Relaxed structures from a DFT study of Se on Si's site next to interstitial H in Si (Fd-3m)

They can include metastable forms, forms that only their symmetry keeps from distorting, and reference structures, such as a clean host or a free molecule. Many lattices were held, and may come from another functional. Learned potentials proposed many of the starting structures, and made any amorphous part.

A supercell with the defect (1 H, 1 Se and 215 Si atoms, charge +1), relaxed in r2SCAN:
217
Lattice="16.3327 0 0 0 0 16.3327 0 -16.3327 0" pbc="T T T"
Si 11.539 -15.623 0.646
Si 0.746 -4.829 0.617
Si 6.123 -15.65 0.68
Si 0.677 -15.648 0.699
Si 3.399 -12.936 0.684
Si 8.847 -12.93 0.676
Si 14.29 -12.916 0.678
Si 0.683 -10.208 0.68
Si 6.139 -10.223 0.681
Si 11.567 -10.207 0.68
Si 3.441 -7.526 0.681
Si 8.852 -7.483 0.685
Si 14.293 -7.495 0.683
Si 6.124 -4.767 0.681
Si 11.563 -4.761 0.7
Si 3.412 -2.045 0.683
Si 8.833 -2.041 0.679
Se 14.276 -2.026 0.664
Si 4.768 -14.288 2.044
Si 10.2 -14.283 2.048
Si 15.651 -14.273 2.039
Si 2.044 -11.568 2.041
Si 7.494 -11.577 2.044
Si 12.928 -11.563 2.043
Si 4.788 -8.871 2.046
Si 10.206 -8.851 2.044
Si 15.657 -8.853 2.046
Si 2.084 -6.168 2.021
Si 7.484 -6.127 2.042
Si 12.921 -6.142 2.038
Si 4.77 -3.408 2.046
Si 10.188 -3.402 2.041
Si 2.059 -0.672 2.037
Si 7.48 -0.678 2.044
Si 12.857 -0.611 2.06
Si 16.093 -3.842 2.48
Si 8.841 -15.651 3.402
Si 3.411 -15.646 3.407
Si 14.308 -15.648 3.398
Si 0.686 -12.926 3.408
Si 6.127 -12.929 3.405
Si 11.567 -12.925 3.401
Si 3.406 -10.211 3.406
Si 8.845 -10.211 3.405
Si 14.29 -10.208 3.406
Si 0.678 -7.488 3.402
Si 6.127 -7.49 3.407
Si 11.563 -7.495 3.409
Si 3.403 -4.763 3.402
Si 8.84 -4.771 3.41
H 0.642 -4.715 3.354
Si 11.563 -2.062 3.4
Si 6.124 -2.042 3.406
Si 14.227 -4.828 3.467
Si 0.746 -1.978 3.468
Si 2.045 -14.29 4.766
Si 7.486 -14.289 4.766
Si 12.921 -14.294 4.757
Si 4.765 -11.571 4.766
Si 10.206 -11.569 4.766
Si 15.653 -11.568 4.765
Si 12.932 -8.852 4.771
Si 2.04 -8.847 4.761
Si 7.488 -8.848 4.767
Si 15.63 -6.168 4.806
Si 4.764 -6.123 4.762
Si 10.207 -6.128 4.766
Si 2.084 -3.382 4.807
Si 7.484 -3.403 4.766
Si 12.921 -3.399 4.78
Si 4.768 -0.682 4.77
Si 10.21 -0.671 4.758
Si 15.648 -0.671 4.779
Si 6.128 -15.652 6.125
Si 11.57 -15.654 6.126
Si 0.685 -15.646 6.133
Si 3.406 -12.933 6.128
Si 8.846 -12.93 6.125
Si 14.295 -12.936 6.12
Si 0.684 -10.212 6.128
Si 6.124 -10.208 6.126
Si 11.568 -10.212 6.126
Si 3.4 -7.484 6.123
Si 8.849 -7.49 6.129
Si 0.678 -4.763 6.126
Si 6.127 -4.768 6.129
Si 11.563 -4.77 6.134
Si 8.852 -2.047 6.121
Si 14.293 -2.044 6.134
Si 14.29 -7.524 6.163
Si 3.441 -2.042 6.164
Si 4.767 -14.293 7.487
Si 10.207 -14.29 7.484
Si 15.655 -14.288 7.489
Si 2.046 -11.571 7.486
Si 7.486 -11.568 7.486
Si 12.932 -11.573 7.483
Si 15.658 -8.87 7.509
Si 4.763 -8.845 7.484
Si 10.211 -8.849 7.488
Si 2.04 -6.123 7.486
Si 7.488 -6.128 7.487
Si 12.932 -6.132 7.491
Si 4.789 -3.407 7.51
Si 10.206 -3.406 7.49
Si 15.657 -3.407 7.492
Si 2.049 -0.681 7.49
Si 7.49 -0.681 7.483
Si 12.93 -0.681 7.486
Si 3.403 -15.651 8.85
Si 8.845 -15.651 8.844
Si 14.291 -15.65 8.845
Si 0.682 -12.929 8.849
Si 6.124 -12.93 8.846
Si 11.567 -12.928 8.844
Si 3.404 -10.208 8.846
Si 8.846 -10.208 8.847
Si 6.124 -7.488 8.847
Si 8.845 -4.766 8.85
Si 14.29 -4.767 8.847
Si 0.683 -2.041 8.847
Si 11.567 -2.042 8.845
Si 14.291 -10.221 8.86
Si 0.684 -7.49 8.85
Si 11.568 -7.487 8.851
Si 3.406 -4.768 8.85
Si 6.139 -2.042 8.862
Si 2.045 -14.288 10.207
Si 7.485 -14.29 10.206
Si 12.93 -14.287 10.202
Si 4.765 -11.568 10.206
Si 10.208 -11.567 10.206
Si 15.655 -11.575 10.214
Si 2.046 -8.848 10.209
Si 7.486 -8.847 10.207
Si 12.932 -8.844 10.212
Si 4.765 -6.128 10.209
Si 10.206 -6.127 10.208
Si 15.653 -6.126 10.206
Si 2.044 -3.403 10.206
Si 7.494 -3.405 10.215
Si 12.928 -3.404 10.202
Si 4.762 -0.68 10.211
Si 10.205 -0.68 10.202
Si 15.655 -0.677 10.201
Si 6.122 -15.651 11.567
Si 0.679 -15.65 11.563
Si 11.559 -15.643 11.556
Si 3.404 -12.929 11.568
Si 8.844 -12.927 11.565
Si 14.287 -12.929 11.568
Si 0.682 -10.21 11.567
Si 6.124 -10.208 11.568
Si 11.567 -10.205 11.567
Si 3.406 -7.49 11.571
Si 8.846 -7.487 11.568
Si 14.295 -7.482 11.575
Si 0.686 -4.769 11.564
Si 6.127 -4.766 11.568
Si 11.567 -4.763 11.564
Si 3.399 -2.046 11.574
Si 8.847 -2.037 11.569
Si 14.29 -2.04 11.555
Si 4.763 -14.289 12.928
Si 10.204 -14.286 12.925
Si 15.66 -14.281 12.92
Si 2.045 -11.568 12.927
Si 7.485 -11.567 12.929
Si 12.93 -11.563 12.926
Si 15.655 -8.85 12.927
Si 4.767 -8.849 12.932
Si 10.207 -8.846 12.928
Si 2.045 -6.127 12.929
Si 7.486 -6.127 12.927
Si 12.921 -6.119 12.932
Si 4.768 -3.405 12.927
Si 10.2 -3.409 12.922
Si 15.651 -3.4 12.911
Si 2.037 -0.67 12.931
Si 7.48 -0.68 12.926
Si 12.925 -0.674 12.904
Si 3.404 -15.653 14.292
Si 8.833 -15.642 14.281
Si 14.258 -15.622 14.261
Si 0.679 -12.925 14.289
Si 6.122 -12.928 14.289
Si 11.559 -12.918 14.282
Si 3.403 -10.211 14.289
Si 8.845 -10.205 14.289
Si 14.29 -10.206 14.289
Si 0.685 -7.494 14.285
Si 6.128 -7.486 14.29
Si 11.57 -7.487 14.292
Si 3.411 -4.769 14.285
Si 8.841 -4.763 14.289
Si 14.308 -4.759 14.287
Si 0.677 -2.06 14.286
Si 6.123 -2.042 14.289
Si 11.539 -2.007 14.262
Si 2.037 -14.293 15.642
Si 12.925 -14.265 15.646
Si 15.655 -11.562 15.649
Si 10.21 -6.119 15.642
Si 15.648 -6.141 15.642
Si 2.059 -3.399 15.643
Si 7.48 -3.405 15.65
Si 12.857 -3.422 15.582
Si 10.181 -0.674 15.646
Si 15.673 -0.608 15.58
Si 7.48 -14.287 15.651
Si 4.762 -11.572 15.651
Si 10.205 -11.563 15.651
Si 2.049 -8.851 15.652
Si 7.49 -8.844 15.652
Si 12.93 -8.848 15.652
Si 4.768 -6.132 15.653
Si 4.765 -0.68 15.651
